Relaxed surfaces of SiC (P63mc)

Miller indices refer to the conventional cell with roughly a = 3.1 Å, c = 15.1 Å. A slab's termination, or an adsorbate's site, needn't be the most stable one. Unless it was free, the lattice is the bulk crystal's, which may come from another functional.

A (11-20) slab (42 C and 42 Si atoms), relaxed in r2SCAN+rVV10:
84
Lattice="5.3274 0 0 0 15.0925 0 0 0 22.9474" pbc="T T F"
C 0.895 6.867 6.838
C 4.432 14.413 6.838
C 2.697 1.819 6.922
C 4.441 4.373 6.855
C 2.631 9.365 6.922
C 0.886 11.92 6.855
Si 2.853 0.083 7.1
Si 4.266 2.629 7.077
Si 0.698 5.132 7.088
Si 2.474 7.629 7.1
Si 1.061 10.176 7.077
Si 4.63 12.678 7.088
Si 3.541 5.018 8.336
Si 0.008 7.532 8.326
Si 1.787 12.564 8.336
Si 5.319 15.078 8.326
C 0.007 1.867 8.378
Si 1.763 2.493 8.361
C 1.782 4.37 8.375
C 3.572 6.893 8.386
C 5.32 9.413 8.378
Si 3.565 10.039 8.361
C 3.545 11.916 8.375
C 1.756 14.439 8.386
C 2.644 1.887 9.939
Si 4.42 2.516 9.945
C 4.42 4.402 9.927
Si 0.872 5.029 9.943
C 0.883 6.916 9.925
Si 2.665 7.542 9.946
C 2.683 9.434 9.939
Si 0.907 10.062 9.945
C 0.907 11.949 9.927
Si 4.455 12.575 9.943
C 4.444 14.462 9.925
Si 2.662 15.088 9.946
C 5.32 1.884 11.474
Si 1.769 2.507 11.474
C 1.77 4.395 11.474
Si 3.549 5.02 11.474
C 3.559 6.905 11.474
Si 0.009 7.536 11.474
C 0.007 9.43 11.474
Si 3.559 10.053 11.474
C 3.557 11.941 11.474
Si 1.778 12.566 11.474
C 1.768 14.451 11.474
Si 5.318 15.082 11.474
C 2.644 1.887 13.009
Si 4.42 2.516 13.002
C 4.42 4.402 13.021
Si 0.872 5.029 13.004
C 0.883 6.916 13.022
Si 2.665 7.542 13.001
C 2.683 9.434 13.009
Si 0.907 10.062 13.002
C 0.907 11.949 13.021
Si 4.455 12.575 13.004
C 4.444 14.462 13.022
Si 2.662 15.088 13.001
C 0.007 1.867 14.57
Si 1.763 2.493 14.587
C 1.782 4.37 14.572
Si 3.541 5.018 14.611
C 3.572 6.893 14.562
Si 0.008 7.532 14.621
C 5.32 9.413 14.57
Si 3.565 10.039 14.587
C 3.545 11.916 14.572
Si 1.787 12.564 14.611
C 1.756 14.439 14.562
Si 5.319 15.078 14.621
Si 2.853 0.083 15.847
Si 2.474 7.629 15.847
Si 4.266 2.629 15.87
Si 0.698 5.132 15.86
Si 1.061 10.176 15.87
Si 4.63 12.678 15.86
C 2.697 1.819 16.025
C 2.631 9.365 16.025
C 4.441 4.373 16.093
C 0.895 6.867 16.11
C 0.886 11.92 16.093
C 4.432 14.413 16.11

A (10-10) slab (24 C and 24 Si atoms), relaxed in r2SCAN+rVV10:
48
Lattice="3.0758 0 0 0 15.0925 0 0 0 24.3749" pbc="T T F"
Si 0 0.109 7.008
C 0 1.823 6.968
Si 1.538 2.598 7.606
C 1.538 14.354 7.607
C 1.538 4.407 7.809
Si 1.538 12.528 7.868
Si 0 5.136 8.463
C 0 11.799 8.544
C 0 6.987 8.747
Si 0 9.894 8.783
Si 1.538 0.047 9.479
C 1.538 1.912 9.472
Si 1.538 7.528 9.542
C 1.538 9.411 9.636
Si 0 2.568 10.322
C 0 14.441 10.312
C 0 4.449 10.387
Si 0 12.562 10.425
Si 1.538 5.059 11.256
C 1.538 11.945 11.297
C 1.538 6.934 11.379
Si 1.538 10.068 11.405
Si 0 0.006 12.133
C 0 1.902 12.108
Si 0 7.552 12.242
C 0 9.449 12.266
Si 1.538 2.522 12.97
C 1.538 14.48 12.995
C 1.538 4.399 13.078
Si 1.538 12.605 13.119
Si 0 5.016 13.95
C 0 11.996 13.988
C 0 6.894 14.063
Si 0 10.114 14.053
C 1.538 1.864 14.739
Si 1.538 15.074 14.833
Si 1.538 7.593 14.895
C 1.538 9.459 14.903
Si 0 2.347 15.592
C 0 14.533 15.628
C 0 4.253 15.831
Si 0 12.682 15.911
Si 1.538 4.981 16.507
C 1.538 11.954 16.566
C 1.538 6.807 16.768
Si 1.538 10.145 16.768
Si 0 7.655 17.367
C 0 9.369 17.407

A (10-11) slab (48 C and 48 Si atoms), relaxed in r2SCAN+rVV10 with the first 48 atoms held:
96
Lattice="6.1516 0 0 1.5379 15.3258 0 0 0 23.2302" pbc="T T F"
Si 1.538 4.18 9.483
Si 4.614 4.18 9.483
Si 1.538 14.399 9.483
Si 4.614 14.399 9.483
C 3.076 0.937 9.812
C 6.152 0.937 9.812
C 1.538 6.038 9.811
C 4.614 6.038 9.811
Si 3.076 11.766 9.92
Si 6.152 11.766 9.92
C 3.076 13.624 10.248
C 6.152 13.624 10.248
Si 1.538 9.137 10.358
Si 4.614 9.137 10.358
C 1.538 10.995 10.686
C 4.614 10.995 10.686
Si 1.538 1.397 10.795
Si 4.614 1.397 10.795
Si 3.076 6.505 10.795
Si 6.152 6.505 10.795
C 1.538 3.255 11.123
C 4.614 3.255 11.123
C 3.076 8.368 11.124
C 6.152 8.368 11.124
Si 3.076 3.717 12.106
Si 6.152 3.717 12.106
Si 3.076 13.936 12.107
Si 6.152 13.936 12.107
C 1.538 0.474 12.435
C 4.614 0.474 12.435
C 3.076 5.575 12.434
C 6.152 5.575 12.434
Si 1.538 11.303 12.544
Si 4.614 11.303 12.544
C 1.538 13.161 12.871
C 4.614 13.161 12.871
Si 3.076 8.674 12.981
Si 6.152 8.674 12.981
C 3.076 10.532 13.309
C 6.152 10.532 13.309
Si 3.076 0.934 13.418
Si 6.152 0.934 13.418
Si 1.538 6.042 13.418
Si 4.614 6.042 13.418
C 3.076 2.792 13.746
C 6.152 2.792 13.746
C 1.538 7.905 13.747
C 4.614 7.905 13.747
Si 3.452 4.773 7.042
Si 5.776 4.772 7.042
Si 1.534 12.188 7.083
Si 4.617 12.189 7.11
Si 3.074 14.942 7.113
Si 6.153 14.947 7.11
C 3.064 6.49 7.227
C 6.164 6.489 7.229
C 1.538 1.331 7.273
C 4.614 1.336 7.28
C 1.537 14.033 7.557
C 4.615 14.034 7.557
Si 3.072 9.656 8.02
Si 6.156 9.655 8.022
C 3.074 11.443 7.987
C 6.154 11.441 7.994
Si 3.072 1.846 8.11
Si 6.155 1.846 8.109
Si 1.538 6.891 8.105
Si 4.614 6.941 8.076
C 3.055 3.681 8.499
C 6.171 3.68 8.501
C 1.538 8.791 8.451
C 4.613 8.815 8.461
Si 1.538 13.366 14.738
Si 1.482 3.208 14.773
Si 4.67 3.208 14.773
Si 4.614 13.459 14.784
C 1.537 15.176 14.934
C 3.076 0.066 15.117
C 1.535 5.029 15.131
C 4.616 5.03 15.132
Si 3.084 10.897 15.304
Si 6.143 10.897 15.307
C 3.084 12.744 15.43
C 6.143 12.744 15.431
Si 1.539 8.245 15.69
Si 4.612 8.238 15.692
C 1.538 10.069 15.781
C 4.613 10.054 15.789
Si 3.075 5.746 15.862
Si 6.152 5.75 15.873
Si 1.441 0.315 15.972
Si 4.71 0.315 15.972
C 0.692 2.072 16.184
C 5.459 2.071 16.182
C 3.074 7.417 16.238
C 6.153 7.422 16.238

A (21-30) slab (66 C and 66 Si atoms), relaxed in r2SCAN+rVV10:
132
Lattice="8.1378 0 0 0 15.0925 0 0 0 24.7947" pbc="T T F"
C 0.033 1.817 6.94
Si 0.149 0.099 7.084
C 1.762 4.4 7.185
C 1.719 14.371 7.171
Si 1.532 2.674 7.367
Si 1.905 12.65 7.414
C 3.519 6.889 7.534
C 3.498 11.897 7.526
Si 3.263 5.145 7.722
Si 3.659 10.15 7.785
C 5.236 9.368 7.938
C 5.261 1.83 7.958
C 6.919 14.369 8.046
Si 5.269 0.115 8.058
Si 6.916 2.613 8.058
Si 5.025 7.615 8.1
C 6.955 4.414 8.171
Si 0.473 5.126 8.329
C 0.521 11.79 8.341
Si 7.029 12.601 8.408
C 0.598 6.972 8.573
Si 0.618 9.94 8.678
C 2.341 1.873 8.831
Si 2.314 7.512 8.795
C 2.35 9.403 8.849
Si 2.329 15.089 8.772
Si 4.077 12.562 9.15
Si 4.069 2.516 9.157
C 4.088 4.387 9.193
C 4.047 14.427 9.185
Si 5.853 5.005 9.463
Si 5.84 10.016 9.544
C 5.81 11.917 9.547
C 5.85 6.898 9.574
Si 7.562 0.044 9.901
C 7.544 1.895 9.855
Si 7.593 7.516 9.866
C 7.558 9.411 9.94
Si 1.134 2.554 10.181
C 1.151 4.432 10.18
C 1.159 14.445 10.16
Si 1.188 12.573 10.268
Si 2.882 5.036 10.536
C 2.922 11.938 10.534
C 2.92 6.926 10.561
Si 2.935 10.051 10.591
Si 4.631 0.012 10.879
C 4.631 1.892 10.872
Si 4.659 7.532 10.912
C 4.677 9.434 10.915
Si 6.381 2.522 11.186
C 6.384 4.403 11.217
C 6.38 14.454 11.193
Si 6.393 12.577 11.257
Si 8.131 5.029 11.514
C 0.004 6.914 11.59
Si 0.015 10.052 11.611
C 0.001 11.939 11.554
C 1.737 1.889 11.854
Si 1.753 7.536 11.89
C 1.758 9.433 11.908
Si 1.729 15.089 11.873
Si 3.479 2.512 12.201
C 3.492 4.399 12.226
Si 3.479 12.569 12.248
C 3.47 14.453 12.202
Si 5.24 5.023 12.547
C 5.249 6.907 12.593
Si 5.24 10.058 12.594
C 5.228 11.945 12.569
C 6.961 1.886 12.887
Si 6.99 7.542 12.922
C 6.982 9.435 12.941
Si 6.966 15.083 12.904
Si 0.566 2.506 13.183
C 0.58 4.393 13.24
C 0.577 14.46 13.205
Si 0.588 12.576 13.28
Si 2.326 5.03 13.538
C 2.339 6.907 13.601
Si 2.338 10.068 13.609
C 2.335 11.949 13.578
C 4.042 1.888 13.88
Si 4.088 7.558 13.915
C 4.088 9.438 13.922
Si 4.06 15.078 13.883
Si 5.784 2.505 14.203
C 5.799 14.472 14.234
C 5.797 4.392 14.261
Si 5.837 12.583 14.259
Si 7.531 5.027 14.527
C 7.56 6.899 14.634
Si 7.585 10.1 14.614
C 7.568 11.978 14.614
C 1.161 1.865 14.854
Si 1.157 7.591 14.893
C 1.175 9.441 14.94
Si 1.126 15.063 14.929
C 2.909 4.371 15.247
C 2.869 14.444 15.22
Si 2.879 2.47 15.25
Si 2.866 12.551 15.332
Si 4.642 5.016 15.645
C 4.672 6.881 15.609
Si 4.65 10.063 15.638
C 4.631 11.933 15.601
C 6.369 1.857 15.946
Si 6.39 7.543 16.022
C 6.378 9.419 15.964
Si 6.405 15.058 16
Si 8.101 2.393 16.117
C 8.121 14.518 16.222
Si 1.69 5.055 16.387
C 0.06 4.243 16.454
Si 0.109 12.672 16.466
C 1.765 11.96 16.624
Si 3.694 0.069 16.695
C 1.8 6.823 16.749
Si 3.45 7.661 16.737
Si 1.803 10.159 16.737
C 3.458 9.376 16.837
C 3.483 1.821 16.856
Si 5.06 2.604 17.01
Si 5.456 12.691 17.073
C 5.221 4.35 17.269
C 5.2 14.435 17.261
Si 6.815 5.104 17.381
Si 7.187 10.22 17.428
C 7 6.825 17.624
C 6.957 11.946 17.61
Si 0.432 7.645 17.71
C 0.549 9.363 17.855

A (10-12) slab (30 C and 30 Si atoms), relaxed in r2SCAN+rVV10 with the first 24 atoms held:
60
Lattice="3.0758 0 0 0 16.0052 0 0 0 26.4894" pbc="T T F"
C 0 7.126 11.049
C 1.538 9.789 11.047
C 0 12.454 11.046
C 1.538 15.129 11.049
Si 0 2.377 11.256
C 0 4.156 11.884
Si 0 15.422 12.094
C 0 1.196 12.722
Si 1.538 4.455 12.931
Si 0 7.124 12.931
Si 1.538 9.789 12.93
Si 0 12.458 12.931
C 1.538 6.239 13.561
C 0 8.903 13.559
C 1.538 11.568 13.558
C 0 14.242 13.561
Si 1.538 1.491 13.768
C 1.538 3.27 14.395
Si 1.538 14.535 14.606
C 1.538 0.309 15.234
Si 0 3.569 15.443
Si 1.538 6.237 15.443
Si 0 8.902 15.442
Si 1.538 11.571 15.443
C 0 5.127 7.325
Si 1.538 11.502 7.702
C 0 3.811 7.76
Si 1.538 5.961 7.918
Si 0 8.817 8.189
Si 0 14.236 8.175
C 1.538 7.854 8.361
C 0 10.594 8.479
C 1.538 13.259 8.469
C 0 15.907 8.611
Si 1.538 3.368 8.731
Si 1.538 0.308 9.507
C 1.538 5.08 9.556
C 1.538 2.097 10.141
Si 0 10.668 10.402
Si 1.538 13.357 10.434
Si 0 5.348 10.505
Si 1.538 7.999 10.456
C 0 5.352 16.044
C 1.538 8.016 16.033
C 1.538 13.349 16.048
C 0 10.708 16.071
Si 0 0.597 16.266
C 0 2.33 16.906
Si 0 13.692 17.047
C 0 15.425 17.697
Si 1.538 2.723 17.897
Si 0 5.288 18.043
Si 1.538 8.068 18.017
Si 0 10.685 18.052
C 0 7.122 18.337
C 1.538 4.399 18.444
C 1.538 9.838 18.495
C 0 12.542 18.622
Si 1.538 15.811 18.791
Si 1.538 13.354 19.272

A (20-21) slab (96 C and 96 Si atoms), relaxed in r2SCAN+rVV10 with the first 88 atoms held:
192
Lattice="6.1516 0 0 1.5379 30.3023 0 0 0 25.1633" pbc="T T F"
C 1.538 9.167 10.343
C 4.614 9.167 10.343
C 1.538 29.361 10.342
C 4.614 29.361 10.342
Si 3.076 19.887 10.398
Si 6.152 19.887 10.398
Si 3.076 2.194 10.619
Si 6.152 2.194 10.619
C 3.076 21.766 10.564
C 6.152 21.766 10.564
C 3.076 4.073 10.785
C 6.152 4.073 10.785
Si 1.538 14.799 10.84
Si 4.614 14.799 10.84
Si 3.076 24.901 10.84
Si 6.152 24.901 10.84
C 1.538 16.684 11.006
C 4.614 16.684 11.006
C 3.076 26.78 11.006
C 6.152 26.78 11.006
Si 3.076 12.214 11.503
Si 6.152 12.214 11.503
Si 1.538 22.316 11.503
Si 4.614 22.316 11.503
Si 1.538 4.619 11.724
Si 4.614 4.619 11.724
C 3.076 14.093 11.669
C 6.152 14.093 11.669
C 1.538 24.201 11.67
C 4.614 24.201 11.67
C 1.538 6.498 11.89
C 4.614 6.498 11.89
Si 3.076 17.228 11.946
Si 6.152 17.228 11.946
C 3.076 19.107 12.112
C 6.152 19.107 12.112
Si 1.538 9.633 12.167
Si 4.614 9.633 12.167
Si 1.538 29.833 12.167
Si 4.614 29.833 12.167
C 3.076 1.416 12.333
C 6.152 1.416 12.333
C 1.538 11.512 12.333
C 4.614 11.512 12.333
Si 3.076 7.048 12.83
Si 6.152 7.048 12.83
Si 3.076 27.248 12.83
Si 6.152 27.248 12.83
C 3.076 8.933 12.996
C 6.152 8.933 12.996
C 3.076 29.127 12.996
C 6.152 29.127 12.996
Si 1.538 19.653 13.051
Si 4.614 19.653 13.051
C 1.538 21.532 13.217
C 4.614 21.532 13.217
Si 1.538 1.96 13.272
Si 4.614 1.96 13.272
C 1.538 3.839 13.438
C 4.614 3.839 13.438
Si 3.076 14.565 13.494
Si 6.152 14.565 13.494
Si 1.538 24.667 13.494
Si 4.614 24.667 13.494
C 3.076 16.45 13.66
C 6.152 16.45 13.66
C 1.538 26.546 13.659
C 4.614 26.546 13.659
Si 1.538 11.98 14.157
Si 4.614 11.98 14.157
Si 3.076 22.082 14.157
Si 6.152 22.082 14.157
C 1.538 13.859 14.323
C 4.614 13.859 14.323
C 3.076 23.967 14.323
C 6.152 23.967 14.323
Si 3.076 4.385 14.378
Si 6.152 4.385 14.378
C 3.076 6.264 14.544
C 6.152 6.264 14.544
Si 1.538 16.994 14.599
Si 4.614 16.994 14.599
Si 3.076 9.399 14.82
Si 6.152 9.399 14.82
C 1.538 18.873 14.765
C 4.614 18.873 14.765
Si 3.076 29.599 14.82
Si 6.152 29.599 14.82
Si 0.022 0.108 7.087
Si 3.046 0.11 7.086
C 3.074 1.822 7.175
C 6.149 1.819 7.178
Si 3.05 27.615 7.268
C 3.073 29.513 7.626
C 6.146 29.538 7.582
Si 6.157 27.756 7.844
Si 1.537 2.487 7.912
Si 4.611 2.488 7.904
Si 1.189 20.25 7.863
Si 5.013 20.293 7.939
C 4.595 22.003 7.938
C 1.539 21.998 7.992
Si 1.553 25.096 8.144
C 1.537 4.271 8.287
C 4.613 4.271 8.287
C 1.542 26.98 8.31
C 4.589 26.978 8.293
Si 3.047 15.105 8.411
Si 6.182 15.109 8.411
Si 1.537 12.309 8.544
C 3.079 16.825 8.458
C 6.153 16.829 8.465
Si 4.624 25.17 8.476
Si 3.083 22.494 8.796
Si 6.138 22.537 8.77
C 4.615 14.236 8.899
Si 3.074 4.964 8.972
Si 6.151 4.964 8.972
C 1.538 14.221 8.954
C 3.078 24.41 8.986
C 6.171 24.423 8.997
Si 4.615 12.435 9.15
Si 1.545 17.443 9.234
Si 4.612 17.437 9.231
C 3.075 6.786 9.306
C 6.151 6.786 9.306
C 1.555 19.303 9.458
C 4.594 19.299 9.452
Si 3.073 30.092 9.512
Si 3.074 9.8 9.617
Si 6.153 9.8 9.617
C 3.056 11.676 9.596
C 6.173 11.675 9.596
Si 6.154 30.112 9.556
C 1.538 1.64 9.706
C 4.613 1.649 9.702
Si 1.538 7.269 10.122
Si 4.613 7.27 10.122
Si 1.535 27.489 10.189
Si 4.608 27.498 10.217
C 1.538 1.168 14.958
C 4.614 1.172 14.959
C 3.076 11.28 14.967
C 6.152 11.28 14.967
Si 1.538 6.859 15.449
Si 4.614 6.834 15.483
C 1.538 8.698 15.628
C 4.614 8.689 15.622
Si 1.537 27.124 15.596
Si 4.615 27.125 15.594
C 1.538 28.981 15.557
C 4.614 28.982 15.558
Si 3.076 1.638 15.811
Si 6.151 1.638 15.811
Si 3.02 19.385 15.754
Si 6.207 19.384 15.754
C 3.074 21.233 15.953
C 6.154 21.233 15.953
C 3.076 26.323 16.149
C 6.152 26.323 16.148
C 3.09 3.493 16.16
C 6.137 3.493 16.16
Si 1.538 14.215 16.169
Si 4.614 14.311 16.208
C 1.538 16.037 16.21
Si 3.077 24.494 16.225
Si 6.151 24.495 16.224
C 4.613 16.271 16.367
Si 1.538 22.023 16.627
Si 4.614 22.018 16.616
Si 1.538 4.194 16.73
C 1.538 23.723 16.841
C 4.614 23.718 16.842
Si 3.084 11.791 16.938
Si 6.143 11.79 16.938
C 3.084 13.642 16.904
C 6.143 13.642 16.903
Si 4.614 3.988 17.228
C 4.614 5.906 17.236
Si 2.979 16.615 17.186
Si 6.248 16.614 17.186
C 2.233 18.372 17.248
C 6.994 18.371 17.246
C 1.538 5.916 17.276
Si 4.614 9.177 17.546
C 1.538 11.006 17.495
C 4.614 10.991 17.5
Si 1.538 9.186 17.552
Si 3.097 6.689 17.925
Si 6.13 6.689 17.925
C 3.073 8.388 18.141
C 6.154 8.388 18.14

A (20-23) slab (96 C and 96 Si atoms), relaxed in r2SCAN+rVV10 with the first 84 atoms held:
192
Lattice="6.1516 0 0 1.5379 31.2249 0 0 0 24.6109" pbc="T T F"
Si 1.538 8.591 10.24
Si 4.614 8.591 10.24
Si 3.076 18.997 10.24
Si 6.152 18.997 10.24
C 1.538 15.736 10.295
C 4.614 15.736 10.295
C 1.538 2.665 10.509
C 4.614 2.665 10.509
Si 3.076 5.931 10.455
Si 6.152 5.931 10.455
C 3.076 13.071 10.508
C 6.152 13.071 10.508
C 1.538 10.414 10.723
C 4.614 10.414 10.723
C 3.076 20.82 10.723
C 6.152 20.82 10.723
C 3.076 7.76 10.939
C 6.152 7.76 10.939
Si 3.076 29.179 11.099
Si 6.152 29.179 11.099
Si 3.076 16.113 11.313
Si 6.152 16.113 11.313
Si 1.538 26.519 11.313
Si 4.614 26.519 11.313
Si 3.076 3.043 11.527
Si 6.152 3.043 11.527
Si 3.076 23.862 11.528
Si 6.152 23.862 11.528
C 3.076 31.008 11.583
C 6.152 31.008 11.583
Si 1.538 21.203 11.742
Si 4.614 21.203 11.742
C 3.076 17.937 11.796
C 6.152 17.937 11.796
C 1.538 28.342 11.795
C 4.614 28.342 11.795
C 3.076 4.867 12.01
C 6.152 4.867 12.01
C 3.076 25.686 12.011
C 6.152 25.686 12.011
C 1.538 23.031 12.226
C 4.614 23.031 12.226
Si 3.076 13.226 12.386
Si 6.152 13.226 12.386
Si 3.076 0.16 12.601
Si 6.152 0.16 12.601
Si 1.538 10.565 12.6
Si 4.614 10.565 12.6
Si 3.076 7.909 12.815
Si 6.152 7.909 12.815
Si 1.538 18.315 12.815
Si 4.614 18.315 12.815
C 3.076 15.055 12.87
C 6.152 15.055 12.87
Si 1.538 5.249 13.03
Si 4.614 5.249 13.03
C 3.076 1.983 13.084
C 6.152 1.983 13.084
C 1.538 12.389 13.083
C 4.614 12.389 13.083
C 3.076 9.733 13.298
C 6.152 9.733 13.298
C 1.538 20.138 13.298
C 4.614 20.138 13.298
C 1.538 7.078 13.514
C 4.614 7.078 13.514
Si 1.538 28.497 13.674
Si 4.614 28.497 13.674
Si 1.538 15.431 13.888
Si 4.614 15.431 13.888
Si 3.076 25.837 13.888
Si 6.152 25.837 13.888
Si 1.538 2.362 14.102
Si 4.614 2.362 14.102
Si 1.538 23.181 14.103
Si 4.614 23.181 14.103
C 1.538 30.326 14.158
C 4.614 30.326 14.158
Si 3.076 20.521 14.317
Si 6.152 20.521 14.317
C 1.538 17.255 14.371
C 4.614 17.255 14.371
C 3.076 27.66 14.37
C 6.152 27.66 14.37
Si 1.499 11.821 7.271
Si 4.652 11.821 7.273
C 3.076 5.398 7.35
C 6.151 5.399 7.351
Si 3.076 14.586 7.504
Si 6.152 14.602 7.499
C 3.076 16.289 7.803
C 6.152 16.303 7.806
C 3.076 4.132 7.921
C 6.151 4.133 7.921
Si 1.538 6.294 7.851
Si 4.613 6.294 7.851
Si 3.075 9.19 7.893
Si 6.152 9.183 7.914
C 1.533 13.644 7.87
C 4.619 13.644 7.871
Si 1.162 19.787 7.858
Si 4.99 19.788 7.858
C 1.54 8.234 8.133
C 4.612 8.235 8.135
C 3.076 10.996 8.069
C 6.152 10.974 8.15
C 1.55 21.482 8.188
C 4.602 21.483 8.187
Si 3.07 27.187 8.53
Si 6.157 27.185 8.555
Si 1.542 16.765 8.667
Si 4.61 16.765 8.668
Si 1.539 29.94 8.783
Si 4.612 29.938 8.783
Si 1.538 3.782 8.936
Si 4.614 3.782 8.936
C 3.076 0.408 9.098
C 6.151 0.41 9.097
Si 3.076 21.813 9.094
Si 6.152 21.865 9.069
C 3.075 28.986 9.142
C 6.152 28.987 9.141
C 1.559 18.568 9.212
C 4.592 18.569 9.209
Si 1.542 24.576 9.24
Si 4.61 24.578 9.235
C 4.611 26.365 9.35
C 1.54 26.361 9.362
C 1.538 5.575 9.56
C 4.614 5.575 9.56
C 3.076 23.68 9.596
C 6.151 23.703 9.607
Si 1.537 13.914 9.828
Si 4.615 13.915 9.829
Si 1.538 0.853 9.976
Si 4.614 0.854 9.976
Si 3.075 11.24 10.008
Si 6.152 11.237 10.033
C 1.538 25 14.541
C 4.614 25.001 14.541
C 1.538 4.133 14.593
C 4.614 4.134 14.594
C 3.076 22.342 14.767
C 6.151 22.342 14.767
Si 1.538 12.401 14.973
Si 4.614 12.487 15.031
Si 3.076 30.75 15.117
Si 6.152 30.75 15.117
Si 3.084 9.883 15.295
Si 6.142 9.884 15.297
C 1.538 14.194 15.333
Si 3.021 17.596 15.433
Si 6.207 17.596 15.433
Si 1.537 7.15 15.508
Si 4.614 7.143 15.511
C 4.614 14.408 15.514
C 1.538 1.305 15.621
C 4.614 1.306 15.621
Si 3.075 4.582 15.559
Si 6.152 4.583 15.558
C 3.084 11.7 15.593
C 6.144 11.699 15.594
C 1.537 8.988 15.686
C 4.614 8.973 15.693
C 3.074 19.388 15.94
C 6.153 19.388 15.939
C 3.074 6.294 15.977
C 6.153 6.294 15.977
Si 2.978 14.677 16.347
Si 6.249 14.679 16.346
Si 3.076 27.851 16.358
Si 6.152 27.852 16.357
Si 1.538 25.257 16.535
Si 4.613 25.257 16.532
Si 3.076 1.793 16.671
Si 6.152 1.792 16.672
C 0.831 16.364 16.722
C 2.244 16.365 16.723
Si 1.538 20.049 16.735
Si 4.614 20.047 16.725
Si 3.077 22.548 16.735
Si 6.15 22.547 16.734
C 3.076 29.744 16.775
C 6.152 29.745 16.776
C 3.076 24.369 16.937
C 6.151 24.369 16.934
C 1.538 27.055 16.859
C 4.614 27.055 16.859
C 1.538 21.692 17.224
C 4.614 21.688 17.226
Si 1.538 30.6 17.369
Si 4.613 30.6 17.37
